Relaxed structures from a DFT study of B2H6 adsorbed on bare monoclinic HfO2(-111)

They can include metastable forms and reference structures, such as a clean host or a free molecule. Learned potentials proposed many of the starting structures, and made any amorphous part.

A slab (B2H6Hf36O72), relaxed in r2SCAN+rVV10 with the first 36 atoms held:
116
Lattice="11.8704 0 0 -4.9449 11.0328 0 0 0 30" pbc="T T F"
O 7.925 3.174 5
O 2.319 6.852 5
O -3.286 10.529 5
O 10.59 0.415 5.448
O 4.985 4.093 5.448
O -0.62 7.771 5.448
O 4.385 0.5 5.553
O -1.22 4.177 5.553
O 5.045 7.855 5.553
O 8.164 0.628 5.949
Hf 9.442 2.306 5.904
O 2.559 4.306 5.949
Hf 3.837 5.984 5.904
O -3.046 7.983 5.949
Hf -1.768 9.662 5.904
O 1.771 1.988 6.135
O 8.036 5.665 6.135
O 2.431 9.343 6.135
Hf 3.791 2.556 6.16
Hf -1.815 6.234 6.16
Hf 4.451 9.911 6.16
Hf 6.25 0.095 6.445
Hf 0.579 0.316 6.425
Hf 0.645 3.773 6.445
Hf 6.844 3.994 6.425
Hf 6.91 7.45 6.445
Hf 1.239 7.671 6.425
O 5.826 2.099 6.943
O 0.221 5.776 6.943
O 6.486 9.454 6.943
O -0.571 2.208 7.154
O 5.695 5.886 7.154
O 0.089 9.564 7.154
O 8.513 3.061 7.492
O 2.908 6.738 7.492
O -2.697 10.416 7.492
O 3.738 2.9 8.131
O -1.868 6.577 8.13
O 4.399 10.249 8.13
O 6.638 0.182 8.495
O 1.032 3.86 8.498
O 7.298 7.538 8.497
O 0.226 0.263 8.734
O 6.491 3.942 8.734
O 0.886 7.618 8.735
Hf 5.485 2.024 9.032
Hf -0.121 5.703 9.039
Hf 6.148 9.377 9.033
O 4.21 0.433 9.179
O -1.392 4.106 9.187
O 4.873 7.786 9.193
Hf -0.285 2.242 9.272
Hf 5.98 5.92 9.274
Hf 0.372 9.597 9.27
Hf 8.539 3.541 9.499
Hf 2.934 7.211 9.5
Hf -2.671 10.897 9.499
O 9.645 1.671 9.577
O 4.041 5.349 9.582
O -1.562 9.028 9.59
Hf 8.374 0.083 9.736
Hf 2.765 3.757 9.744
Hf -2.833 7.43 9.748
O 1.763 1.841 10.042
O 8.026 5.518 10.044
O 2.424 9.193 10.04
O 7.22 1.918 10.277
O 1.619 5.596 10.28
O -3.987 9.275 10.28
O 4.513 2.877 10.647
O -1.108 6.541 10.645
O 5.176 10.237 10.644
O -0.256 2.732 11.279
O 6.013 6.416 11.279
O 0.419 10.13 11.266
O 8.828 3.565 11.612
O 3.229 7.254 11.625
O -2.38 10.933 11.618
O 8.038 0.008 11.827
O 2.425 3.689 11.834
O -3.172 7.365 11.844
Hf 1.412 1.794 12.347
Hf 7.612 2.007 12.328
Hf 7.678 5.463 12.343
Hf 2.003 5.692 12.339
Hf 2.083 9.142 12.304
Hf -3.599 9.37 12.329
O 0.855 7.492 12.503
O 0.218 0.122 12.627
Hf 4.467 3.23 12.615
O 6.485 3.794 12.617
Hf -1.147 6.906 12.633
Hf 5.126 10.582 12.614
O 0.097 5.164 12.848
O 6.359 8.838 12.846
O 5.708 1.478 12.869
Hf -1.188 3.479 12.867
Hf 5.083 7.153 12.872
Hf -0.525 10.837 12.86
O 9.476 1.606 13.224
O 3.892 5.271 13.205
O -1.734 8.981 13.225
O 3.272 1.688 13.323
O -2.342 5.343 13.316
O 3.924 9.045 13.323
O 0.33 2.609 13.774
O 6.598 6.279 13.773
O 0.983 9.917 13.764
H 2.039 6.562 14.879
H -0.798 6.812 14.927
H 0.763 8.186 15.111
B 1.549 7.292 15.694
B -0.162 7.468 15.706
H 0.619 6.629 16.354
H 2.24 7.859 16.473
H -0.737 8.148 16.487

A slab (B2H6Hf36O72), relaxed in r2SCAN+rVV10 with the first 36 atoms held:
116
Lattice="11.8704 0 0 -4.9449 11.0328 0 0 0 30" pbc="T T F"
O 7.925 3.174 5
O 2.319 6.852 5
O -3.286 10.529 5
O 10.59 0.415 5.448
O 4.985 4.093 5.448
O -0.62 7.771 5.448
O 4.385 0.5 5.553
O -1.22 4.177 5.553
O 5.045 7.855 5.553
O 8.164 0.628 5.949
Hf 9.442 2.306 5.904
O 2.559 4.306 5.949
Hf 3.837 5.984 5.904
O -3.046 7.983 5.949
Hf -1.768 9.662 5.904
O 1.771 1.988 6.135
O 8.036 5.665 6.135
O 2.431 9.343 6.135
Hf 3.791 2.556 6.16
Hf -1.815 6.234 6.16
Hf 4.451 9.911 6.16
Hf 6.25 0.095 6.445
Hf 0.579 0.316 6.425
Hf 0.645 3.773 6.445
Hf 6.844 3.994 6.425
Hf 6.91 7.45 6.445
Hf 1.239 7.671 6.425
O 5.826 2.099 6.943
O 0.221 5.776 6.943
O 6.486 9.454 6.943
O -0.571 2.208 7.154
O 5.695 5.886 7.154
O 0.089 9.564 7.154
O 8.513 3.061 7.492
O 2.908 6.738 7.492
O -2.697 10.416 7.492
O 3.737 2.888 8.131
O -1.868 6.572 8.13
O 4.395 10.247 8.133
O 6.638 0.181 8.498
O 1.031 3.857 8.496
O 7.295 7.537 8.498
O 0.226 0.263 8.732
O 6.49 3.938 8.734
O 0.886 7.618 8.734
Hf 5.489 2.021 9.033
Hf -0.12 5.701 9.032
Hf 6.142 9.382 9.04
O 4.215 0.43 9.2
O -1.392 4.109 9.195
O 4.875 7.784 9.206
Hf -0.289 2.239 9.271
Hf 5.98 5.916 9.273
Hf 0.375 9.595 9.274
Hf 8.538 3.539 9.499
Hf 2.933 7.215 9.5
Hf -2.671 10.89 9.498
O 9.642 1.673 9.574
O 4.035 5.346 9.567
O -1.566 9.025 9.575
Hf 2.768 3.756 9.738
Hf -2.84 7.432 9.741
Hf 8.379 0.074 9.753
O 1.761 1.836 10.044
O 8.028 5.517 10.038
O 2.421 9.193 10.049
O 7.222 1.915 10.284
O 1.613 5.593 10.277
O -3.985 9.275 10.276
O 4.518 2.886 10.645
O -1.09 6.562 10.645
O 5.175 10.247 10.65
O -0.262 2.722 11.279
O 5.995 6.367 11.283
O 0.396 10.071 11.284
O 8.82 3.574 11.617
O 3.213 7.237 11.615
O -2.391 10.926 11.621
O 8.036 0 11.85
O 2.426 3.678 11.827
O -3.181 7.356 11.831
Hf 1.417 1.78 12.323
Hf 7.608 2.008 12.334
Hf 7.671 5.461 12.35
Hf 2 5.678 12.329
Hf 2.065 9.134 12.349
Hf -3.607 9.36 12.332
O 0.216 0.116 12.634
Hf 4.463 3.22 12.616
Hf -1.145 6.899 12.615
O 0.875 7.464 12.639
O 6.483 3.788 12.652
Hf 5.115 10.566 12.65
O 5.691 1.471 12.833
O 0.088 5.148 12.833
O 6.343 8.813 12.773
Hf -1.197 3.474 12.863
Hf 5.07 7.144 12.865
Hf -0.53 10.825 12.873
O 9.472 1.622 13.227
O 3.862 5.271 13.227
O -1.739 8.953 13.222
O 3.262 1.684 13.324
O -2.338 5.359 13.325
O 3.917 9.013 13.325
O 0.334 2.6 13.769
O 6.593 6.287 13.774
O 0.985 9.955 13.776
H 5.475 10.474 14.939
H -0.111 0.991 15.084
H -4.419 10.096 15.415
B 6.504 10.818 15.466
B -0.42 1.27 16.343
H 10.456 1.919 16.358
H 11.148 0.019 16.711
H 0.565 1.592 16.921

A slab (B2H6Hf36O72), relaxed in r2SCAN+rVV10 with the first 36 atoms held:
116
Lattice="11.8704 0 0 -4.9449 11.0328 0 0 0 30" pbc="T T F"
O 7.925 3.174 5
O 2.319 6.852 5
O -3.286 10.529 5
O 10.59 0.415 5.448
O 4.985 4.093 5.448
O -0.62 7.771 5.448
O 4.385 0.5 5.553
O -1.22 4.177 5.553
O 5.045 7.855 5.553
O 8.164 0.628 5.949
Hf 9.442 2.306 5.904
O 2.559 4.306 5.949
Hf 3.837 5.984 5.904
O -3.046 7.983 5.949
Hf -1.768 9.662 5.904
O 1.771 1.988 6.135
O 8.036 5.665 6.135
O 2.431 9.343 6.135
Hf 3.791 2.556 6.16
Hf -1.815 6.234 6.16
Hf 4.451 9.911 6.16
Hf 6.25 0.095 6.445
Hf 0.579 0.316 6.425
Hf 0.645 3.773 6.445
Hf 6.844 3.994 6.425
Hf 6.91 7.45 6.445
Hf 1.239 7.671 6.425
O 5.826 2.099 6.943
O 0.221 5.776 6.943
O 6.486 9.454 6.943
O -0.571 2.208 7.154
O 5.695 5.886 7.154
O 0.089 9.564 7.154
O 8.513 3.061 7.492
O 2.908 6.738 7.492
O -2.697 10.416 7.492
O 3.735 2.893 8.135
O -1.869 6.565 8.13
O 4.396 10.247 8.131
O 6.634 0.183 8.497
O 1.034 3.858 8.5
O 7.296 7.535 8.495
O 0.227 0.262 8.734
O 6.49 3.939 8.735
O 0.885 7.616 8.733
Hf 5.482 2.026 9.038
Hf -0.116 5.699 9.034
Hf 6.144 9.377 9.033
O 4.215 0.429 9.205
O -1.388 4.107 9.207
O 4.873 7.786 9.197
Hf -0.288 2.238 9.271
Hf 5.98 5.916 9.272
Hf 0.373 9.594 9.273
Hf 8.539 3.535 9.501
Hf 2.932 7.216 9.5
Hf -2.672 10.889 9.497
O 9.64 1.668 9.567
O 4.04 5.35 9.58
O -1.571 9.025 9.566
Hf 8.369 0.076 9.742
Hf -2.839 7.43 9.74
Hf 2.773 3.756 9.755
O 1.762 1.838 10.048
O 8.032 5.512 10.041
O 2.42 9.196 10.037
O 7.22 1.917 10.282
O 1.619 5.594 10.286
O -3.993 9.268 10.277
O -1.085 6.577 10.637
O 5.176 10.241 10.645
O 4.516 2.885 10.655
O -0.277 2.682 11.284
O 6.021 6.409 11.273
O 0.392 10.05 11.287
O 8.825 3.563 11.624
O 3.198 7.261 11.617
O -2.395 10.915 11.611
O -3.174 7.354 11.832
O 3.082 11.031 11.833
O 2.426 3.674 11.853
Hf 1.409 1.765 12.322
Hf 7.605 2 12.335
Hf 2.005 5.685 12.343
Hf -3.604 9.355 12.33
Hf 7.675 5.46 12.35
Hf 2.067 9.133 12.352
Hf 4.465 3.219 12.643
O 6.484 3.787 12.639
Hf -1.144 6.888 12.611
Hf 5.121 10.575 12.616
O 0.216 0.111 12.651
O 0.878 7.455 12.681
O 5.689 1.468 12.839
O 0.066 5.134 12.758
O 6.356 8.832 12.833
Hf -1.19 3.466 12.866
Hf 5.077 7.149 12.855
Hf -0.534 10.813 12.875
O 9.47 1.594 13.232
O 3.913 5.303 13.153
O -1.742 8.958 13.229
O 3.249 1.649 13.319
O -2.339 5.357 13.335
O 3.928 9.036 13.326
O 0.354 2.618 13.773
O 6.593 6.283 13.77
O 0.989 9.957 13.779
H 1.883 5.131 14.906
H 4.333 3.542 15.023
H 2.284 3.103 15.066
B 3.404 3.263 15.733
B 1.959 4.22 15.679
H 1.075 4.005 16.438
H 3.083 4.369 16.366
H 3.519 2.373 16.509

A slab (B2H6Hf36O72), relaxed in r2SCAN+rVV10 with the first 36 atoms held:
116
Lattice="11.8704 0 0 -4.9449 11.0328 0 0 0 30" pbc="T T F"
O 7.925 3.174 5
O 2.319 6.852 5
O -3.286 10.529 5
O 10.59 0.415 5.448
O 4.985 4.093 5.448
O -0.62 7.771 5.448
O 4.385 0.5 5.553
O -1.22 4.177 5.553
O 5.045 7.855 5.553
O 8.164 0.628 5.949
Hf 9.442 2.306 5.904
O 2.559 4.306 5.949
Hf 3.837 5.984 5.904
O -3.046 7.983 5.949
Hf -1.768 9.662 5.904
O 1.771 1.988 6.135
O 8.036 5.665 6.135
O 2.431 9.343 6.135
Hf 3.791 2.556 6.16
Hf -1.815 6.234 6.16
Hf 4.451 9.911 6.16
Hf 6.25 0.095 6.445
Hf 0.579 0.316 6.425
Hf 0.645 3.773 6.445
Hf 6.844 3.994 6.425
Hf 6.91 7.45 6.445
Hf 1.239 7.671 6.425
O 5.826 2.099 6.943
O 0.221 5.776 6.943
O 6.486 9.454 6.943
O -0.571 2.208 7.154
O 5.695 5.886 7.154
O 0.089 9.564 7.154
O 8.513 3.061 7.492
O 2.908 6.738 7.492
O -2.697 10.416 7.492
O 3.737 2.899 8.13
O -1.867 6.572 8.13
O 4.399 10.255 8.131
O 6.637 0.182 8.498
O 1.033 3.86 8.498
O 7.298 7.537 8.495
O 0.226 0.264 8.734
O 6.491 3.941 8.735
O 0.886 7.618 8.734
Hf 5.484 2.026 9.039
Hf -0.117 5.7 9.033
Hf 6.145 9.38 9.032
O 4.213 0.429 9.188
O -1.393 4.109 9.193
O 4.87 7.788 9.179
Hf -0.285 2.243 9.274
Hf 5.977 5.919 9.271
Hf 0.375 9.597 9.272
Hf 8.539 3.534 9.5
Hf 2.934 7.22 9.499
Hf -2.671 10.896 9.499
O 9.646 1.671 9.581
O 4.043 5.35 9.589
O -1.566 9.026 9.577
Hf 8.37 0.08 9.744
Hf 2.772 3.752 9.748
Hf -2.836 7.438 9.736
O 1.761 1.84 10.044
O 8.029 5.516 10.04
O 2.423 9.196 10.042
O 7.224 1.918 10.28
O 1.618 5.597 10.28
O -3.991 9.273 10.277
O 4.498 2.864 10.645
O -1.089 6.56 10.644
O 5.173 10.232 10.647
O -0.254 2.737 11.279
O 6.023 6.451 11.266
O 0.404 10.087 11.279
O 8.834 3.576 11.624
O 3.224 7.256 11.617
O -2.383 10.92 11.612
O 8.03 0.011 11.834
O 2.433 3.687 11.844
O -3.172 7.363 11.827
Hf 1.412 1.786 12.343
Hf 7.607 2.015 12.339
Hf 7.687 5.464 12.305
Hf 2.006 5.692 12.33
Hf 2.072 9.149 12.347
Hf -3.599 9.363 12.328
O 6.46 3.815 12.506
O 0.219 0.117 12.617
Hf 4.458 3.228 12.634
Hf -1.14 6.904 12.614
O 0.879 7.477 12.627
Hf 5.126 10.585 12.615
O 5.702 1.486 12.848
O 0.094 5.161 12.846
Hf -1.183 3.476 12.872
Hf 5.08 7.16 12.86
O 6.368 8.833 12.868
Hf -0.529 10.834 12.867
O 9.494 1.595 13.206
O 3.871 5.304 13.225
O -1.735 8.961 13.225
O 3.262 1.664 13.315
O -2.341 5.367 13.322
O 3.932 9.043 13.323
O 0.333 2.602 13.773
O 6.588 6.242 13.764
O 0.989 9.964 13.774
H 7.639 2.919 14.903
H 4.8 3.128 14.925
H 6.34 4.526 15.114
B 7.132 3.647 15.71
B 5.42 3.8 15.704
H 6.205 2.976 16.365
H 7.807 4.228 16.493
H 4.827 4.477 16.475

A slab (B2H6Hf36O72), relaxed in r2SCAN+rVV10 with the first 36 atoms held:
116
Lattice="11.8704 0 0 -4.9449 11.0328 0 0 0 30" pbc="T T F"
O 7.925 3.174 5
O 2.319 6.852 5
O -3.286 10.529 5
O 10.59 0.415 5.448
O 4.985 4.093 5.448
O -0.62 7.771 5.448
O 4.385 0.5 5.553
O -1.22 4.177 5.553
O 5.045 7.855 5.553
O 8.164 0.628 5.949
Hf 9.442 2.306 5.904
O 2.559 4.306 5.949
Hf 3.837 5.984 5.904
O -3.046 7.983 5.949
Hf -1.768 9.662 5.904
O 1.771 1.988 6.135
O 8.036 5.665 6.135
O 2.431 9.343 6.135
Hf 3.791 2.556 6.16
Hf -1.815 6.234 6.16
Hf 4.451 9.911 6.16
Hf 6.25 0.095 6.445
Hf 0.579 0.316 6.425
Hf 0.645 3.773 6.445
Hf 6.844 3.994 6.425
Hf 6.91 7.45 6.445
Hf 1.239 7.671 6.425
O 5.826 2.099 6.943
O 0.221 5.776 6.943
O 6.486 9.454 6.943
O -0.571 2.208 7.154
O 5.695 5.886 7.154
O 0.089 9.564 7.154
O 8.513 3.061 7.492
O 2.908 6.738 7.492
O -2.697 10.416 7.492
O 3.734 2.898 8.132
O -1.871 6.561 8.125
O 4.396 10.245 8.133
O 6.639 0.177 8.499
O 1.031 3.848 8.502
O 7.291 7.54 8.492
O 0.232 0.27 8.733
O 6.491 3.94 8.73
O 0.887 7.618 8.735
Hf 5.48 2.028 9.031
Hf -0.102 5.699 9.042
Hf 6.139 9.376 9.033
O 4.217 0.43 9.194
O -1.38 4.103 9.238
O 4.866 7.788 9.21
Hf -0.293 2.24 9.294
Hf 5.983 5.923 9.268
Hf 0.378 9.594 9.275
Hf 8.535 3.534 9.489
Hf 2.921 7.195 9.524
Hf -2.668 10.885 9.476
O 9.632 1.668 9.556
O 4.05 5.351 9.577
O -1.57 9.035 9.565
Hf 8.371 0.074 9.744
Hf -2.841 7.436 9.726
Hf 2.767 3.785 9.751
O 8.032 5.511 10.033
O 1.779 1.835 10.054
O 2.426 9.183 10.055
O 7.221 1.92 10.281
O 1.619 5.591 10.288
O -3.989 9.284 10.272
O 4.518 2.886 10.641
O -1.1 6.592 10.607
O 5.191 10.259 10.647
O -0.275 2.594 11.33
O 6.035 6.447 11.259
O 0.401 10.074 11.284
O 8.85 3.557 11.613
O -2.397 10.943 11.604
O 3.186 7.224 11.662
O 2.421 3.668 11.831
O -3.173 7.371 11.814
O 3.09 11.028 11.832
Hf 1.483 1.717 12.241
Hf 7.606 1.986 12.332
Hf 7.659 5.482 12.335
Hf 2.073 9.109 12.339
Hf -3.601 9.362 12.328
Hf 2.002 5.641 12.471
Hf 4.486 3.228 12.607
O 6.508 3.786 12.592
O 0.012 5.087 12.637
Hf -1.147 6.892 12.573
O 0.845 7.45 12.611
Hf 5.134 10.581 12.618
O 0.244 0.132 12.702
Hf -1.293 3.506 12.844
O 6.366 8.846 12.823
O 5.715 1.47 12.868
Hf 5.077 7.152 12.851
Hf -0.51 10.81 12.886
O 4.034 5.258 13.091
O 9.476 1.6 13.234
O -1.738 8.975 13.207
O 3.273 1.666 13.303
O -2.363 5.377 13.299
O 3.939 9.042 13.31
O 0.406 2.62 13.811
O 6.61 6.302 13.761
O 0.998 9.935 13.774
H 2.191 4.187 14.165
H 1.62 6.069 14.631
B 0.075 3.205 15.032
H -1.097 3.692 14.969
B 1.777 4.91 15.034
H 0.581 4.533 15.27
H 2.437 4.863 16.027
H 0.282 2.668 16.078
